Relaxed point defects in Cu2HgIn2S5 (Cm)

Each is one defect in a periodic cell, named by the atoms that it adds and removes. Nearby atoms may have rearranged, and its site needn't be the most stable one. Unless it was free, the lattice is the bulk crystal's, which may come from another functional.

V in place of one Cu atom (Cu9Hg5In10S25V, charge +4, atomic moments summing to 3.5 μB), relaxed in r2SCAN:
50
Lattice="-1.4959 7.9321 5.3887 8.8516 1.983 5.4122 2.9917 3.966 -10.7775" pbc="T T T"
In 4.068 6.017 -7.448
S 1.811 5.946 -6.461
In 7.843 5.946 -6.44
Cu 1.517 3.95 -5.357
S 5.567 5.927 -5.446
V 11.794 5.937 -5.384
Cu 1.508 7.918 -5.329
S 9.588 5.95 -4.647
Cu 5.16 3.946 -4.311
Cu 5.173 7.913 -4.33
S 2.979 3.971 -3.59
S 2.983 7.926 -3.584
S 2.951 11.908 -3.571
Hg 9.163 8.061 -3.027
S 6.633 3.982 -2.531
S 6.627 7.931 -2.537
S 6.58 11.885 -2.538
In 2.631 1.994 -2.126
In 2.575 5.956 -2.1
In 2.574 9.862 -2.083
S 0.31 5.941 -1.105
S 0.314 9.905 -1.083
S 10.644 11.871 -1.147
In 6.375 5.959 -1.007
In 6.357 9.907 -1.012
S 4.061 1.986 -0.073
S 4.065 5.95 -0.08
S 4.054 9.912 -0.078
Cu 0.018 3.983 0.034
Cu 0.03 7.914 0.027
S 8.163 5.953 0.705
S 8.146 9.906 0.69
Cu 3.677 3.974 1.053
Cu 3.674 7.923 1.063
S 1.487 3.966 1.796
S 1.494 7.937 1.797
Hg 7.596 3.977 2.19
Hg 7.674 7.933 2.284
Hg 7.666 11.767 2.341
S 5.126 7.933 2.848
S 5.112 3.97 2.864
In 1.126 5.953 3.252
S 9.161 3.984 4.262
In 4.856 5.961 4.38
In 4.871 9.919 4.363
S 2.545 5.932 5.311
S 6.651 5.939 6.078
S 6.659 9.914 6.077
Cu 2.162 7.925 6.408
Hg 6.087 7.939 7.563

V in place of one Cu atom (Cu9Hg5In10S25V, charge +2, atomic moments summing to 1.8 μB), relaxed in r2SCAN:
50
Lattice="-1.4959 7.9321 5.3887 8.8516 1.983 5.4122 2.9917 3.966 -10.7775" pbc="T T T"
In 4.059 6.017 -7.449
S 1.811 5.952 -6.467
In 7.835 5.95 -6.441
S 5.567 5.93 -5.458
Cu 1.519 3.975 -5.347
Cu 1.508 7.931 -5.337
S 9.591 5.942 -4.662
Cu 5.165 3.961 -4.319
Cu 5.169 7.912 -4.329
S 2.98 3.97 -3.586
S 2.987 7.914 -3.584
S 2.941 11.893 -3.567
Hg 9.167 8.051 -3.025
S 6.625 3.97 -2.53
S 6.625 7.919 -2.539
S 6.577 11.887 -2.539
In 2.653 1.988 -2.136
In 2.57 5.938 -2.095
In 2.549 9.825 -2.068
S 0.32 1.987 -1.151
S 10.65 11.867 -1.151
S 0.316 5.932 -1.095
S 0.31 9.926 -1.077
In 6.357 5.947 -0.998
In 6.338 9.898 -1.012
S 4.058 1.983 -0.068
S 4.058 5.952 -0.071
S 4.048 9.919 -0.077
Cu 0.026 3.961 0.034
Cu 0.045 7.928 0.016
V 10.305 13.864 -0.001
S 8.156 5.971 0.693
S 8.135 9.91 0.671
Cu 3.672 3.973 1.051
Cu 3.678 7.936 1.057
S 1.486 3.967 1.8
S 1.488 7.935 1.796
Hg 7.604 3.998 2.18
Hg 7.704 7.933 2.299
Hg 7.67 11.731 2.37
S 5.11 3.98 2.872
S 5.128 7.946 2.855
In 1.143 5.96 3.247
In 4.855 5.978 4.378
In 4.868 9.919 4.377
S 2.549 5.931 5.311
S 6.653 5.94 6.075
S 6.673 9.933 6.071
Cu 2.142 7.923 6.42
Hg 6.094 7.957 7.546

V in place of one Cu atom (Cu9Hg5In10S25V, atomic moments summing to 3.1 μB), relaxed in r2SCAN:
50
Lattice="-1.4959 7.9321 5.3887 8.8516 1.983 5.4122 2.9917 3.966 -10.7775" pbc="T T T"
V 3.107 4.041 -10.666
In 4.058 5.996 -7.428
S 1.801 5.978 -6.48
S 1.808 9.921 -6.496
In 7.837 5.938 -6.425
Cu 1.524 3.991 -5.378
S 5.547 5.941 -5.434
Cu 1.508 7.949 -5.332
S 9.65 5.943 -4.723
Cu 5.159 3.955 -4.326
Cu 5.154 7.927 -4.324
S 2.967 3.978 -3.6
S 2.97 7.93 -3.565
S 3.072 11.862 -3.403
Hg 9.169 7.959 -3.086
S 6.621 11.884 -2.558
S 6.567 3.962 -2.507
S 6.604 7.931 -2.542
In 2.603 1.992 -2.157
In 2.548 5.938 -2.112
In 2.552 9.83 -2.002
In 6.327 5.961 -1.02
In 6.362 9.919 -1.016
S 4.028 1.963 -0.082
S 4.032 5.936 -0.08
Cu 0.025 3.93 0.006
Cu 0.019 7.917 0.011
S 4.083 9.89 -0.024
S 8.143 6.009 0.633
S 8.136 9.93 0.689
Cu 3.658 3.955 1.048
Cu 3.664 7.902 1.073
S 1.464 3.948 1.797
S 1.471 7.918 1.794
Hg 7.629 4.018 2.145
Hg 7.702 7.952 2.276
Hg 7.647 11.899 2.305
S 5.099 3.967 2.843
S 5.114 7.93 2.863
In 1.08 5.942 3.252
S 9.146 3.997 4.168
S 9.154 7.908 4.311
S 9.139 11.903 4.332
In 4.861 5.944 4.368
In 4.842 9.906 4.383
S 2.547 5.92 5.287
S 6.652 5.925 6.051
S 6.643 9.907 6.057
Cu 2.188 7.897 6.409
Hg 6.202 7.921 7.629

V in place of one Cu atom (Cu9Hg5In10S25V, charge +1, atomic moments summing to 2.5 μB), loosely relaxed in r2SCAN:
50
Lattice="-1.4959 7.9321 5.3887 8.8516 1.983 5.4122 2.9917 3.966 -10.7775" pbc="T T T"
V 2.984 3.933 -10.594
In 4.033 6.028 -7.449
In 7.757 5.941 -6.464
Cu 1.521 3.982 -5.36
S 5.508 5.938 -5.446
Cu 1.507 7.947 -5.353
S 9.494 5.94 -4.733
Cu 5.161 3.955 -4.317
Cu 5.16 7.924 -4.321
S 2.968 3.971 -3.584
S 2.971 7.931 -3.586
S 3.123 11.914 -3.437
Hg 9.169 8.008 -3.092
S 6.622 3.975 -2.531
S 6.618 7.929 -2.533
S 6.612 11.878 -2.543
In 2.597 1.989 -2.125
In 2.559 5.948 -2.107
In 2.559 9.857 -2.062
S 0.312 5.929 -1.096
S 10.63 7.943 -1.075
S 0.304 9.925 -1.091
S 10.639 11.892 -1.146
In 6.353 5.955 -1
In 6.351 9.907 -1.009
S 4.064 1.992 -0.09
S 4.05 5.95 -0.082
S 4.056 9.915 -0.068
Cu 0.036 3.937 0.016
Cu 0.043 7.929 0.019
S 8.145 5.963 0.683
S 8.135 9.91 0.684
Cu 3.668 3.973 1.051
Cu 3.678 7.928 1.056
S 1.48 3.973 1.799
S 1.489 7.94 1.799
Hg 7.654 3.978 2.227
Hg 7.709 7.929 2.29
Hg 7.68 11.821 2.319
S 5.114 3.967 2.849
S 5.129 7.933 2.852
In 1.089 5.962 3.252
S 9.16 3.929 4.276
In 4.859 5.952 4.362
In 4.874 9.915 4.37
S 2.554 5.92 5.288
S 6.658 5.932 6.042
S 6.666 9.923 6.061
Cu 2.233 7.917 6.384
Hg 6.146 7.933 7.581

V in place of one Cu atom (Cu9Hg5In10S25V, charge -2, atomic moments summing to 3.1 μB), relaxed in r2SCAN:
50
Lattice="-1.4959 7.9321 5.3887 8.8516 1.983 5.4122 2.9917 3.966 -10.7775" pbc="T T T"
In 4.041 6.01 -7.377
In 7.901 5.419 -6.285
S 5.536 5.996 -5.402
Cu 1.532 7.966 -5.281
S 9.739 6.107 -4.605
Cu 5.18 3.993 -4.315
Cu 5.232 7.926 -4.168
S 2.972 4.023 -3.601
S 3.008 7.951 -3.517
S 2.892 11.928 -3.467
Hg 9.127 8.043 -3.055
S 6.693 4.081 -2.564
S 6.617 8.175 -2.364
In 2.512 2.011 -2.252
In 2.582 5.955 -2.07
In 2.579 9.892 -1.997
S 0.344 5.915 -1.069
S 10.644 11.899 -1.065
In 6.404 6.073 -1.044
S 10.628 7.974 -1.017
S 0.311 9.927 -1.049
In 6.411 10.459 -0.893
S 4.011 2.127 -0.246
S 4.101 5.925 -0.062
Cu 0.105 0.037 0.038
Cu 0.012 3.899 -0.021
Cu 0.032 7.916 0.022
S 4.04 9.904 -0.008
Cu 10.331 5.972 0.069
S 8.116 5.917 0.733
S 8.214 9.867 0.847
Cu 3.681 3.971 1.148
Cu 3.722 7.903 1.069
S 1.454 3.902 1.763
S 1.503 7.901 1.786
Hg 7.541 3.876 2.24
Hg 7.856 11.991 2.216
Hg 7.672 7.906 2.329
S 5.105 7.879 2.915
S 5.08 3.698 2.951
In 0.97 5.889 3.159
S 9.159 3.941 4.215
In 4.903 5.782 4.331
In 4.907 9.982 4.313
S 2.518 5.745 5.126
S 6.663 5.959 6.042
V 1.872 7.891 5.982
S 6.667 9.88 6.042
S 3.474 7.913 7.547
Hg 6.039 7.923 7.719

V in place of one Cu atom (Cu9Hg5In10S25V, charge -1, atomic moments summing to 3.8 μB), relaxed in r2SCAN:
50
Lattice="-1.4959 7.9321 5.3887 8.8516 1.983 5.4122 2.9917 3.966 -10.7775" pbc="T T T"
S 4.321 3.988 -8.881
In 4.019 6.012 -7.436
S 1.826 9.902 -6.459
In 7.858 5.886 -6.436
S 5.546 5.937 -5.466
Cu 1.507 3.97 -5.344
Cu 1.509 7.939 -5.328
S 9.652 5.973 -4.724
Cu 5.176 3.967 -4.336
Cu 5.158 7.871 -4.268
S 2.986 3.971 -3.59
S 2.967 7.932 -3.555
Hg 9.22 7.942 -3.123
S 6.461 11.881 -2.699
S 6.651 4.04 -2.57
S 6.636 7.949 -2.521
In 2.549 1.987 -2.148
In 2.567 5.936 -2.108
In 2.536 9.884 -2.049
S 0.319 1.991 -1.111
S 0.331 5.938 -1.093
In 6.374 5.978 -1.011
S 10.627 7.941 -1.036
In 6.378 9.966 -1.019
S 4.058 2.112 -0.129
S 4.061 5.981 -0.088
S 4.052 9.914 -0.067
Cu 0.026 3.963 0.03
Cu 0.024 7.914 0.033
S 8.136 5.949 0.708
S 8.147 9.93 0.724
Cu 3.661 4.036 1.083
Cu 3.682 7.944 1.065
S 1.48 3.962 1.807
S 1.487 7.925 1.796
Hg 7.702 3.918 2.254
Hg 7.693 7.949 2.29
Hg 7.738 11.953 2.269
S 5.142 3.912 2.825
S 5.112 7.939 2.872
In 1.042 5.944 3.249
In 4.925 5.903 4.339
In 4.911 9.977 4.342
S 9.142 11.893 4.351
S 2.584 5.806 5.254
Cu -1.458 7.942 5.395
S 6.664 5.963 6.081
S 6.662 9.87 6.076
V 1.96 7.92 6.228
Hg 6.111 7.921 7.731
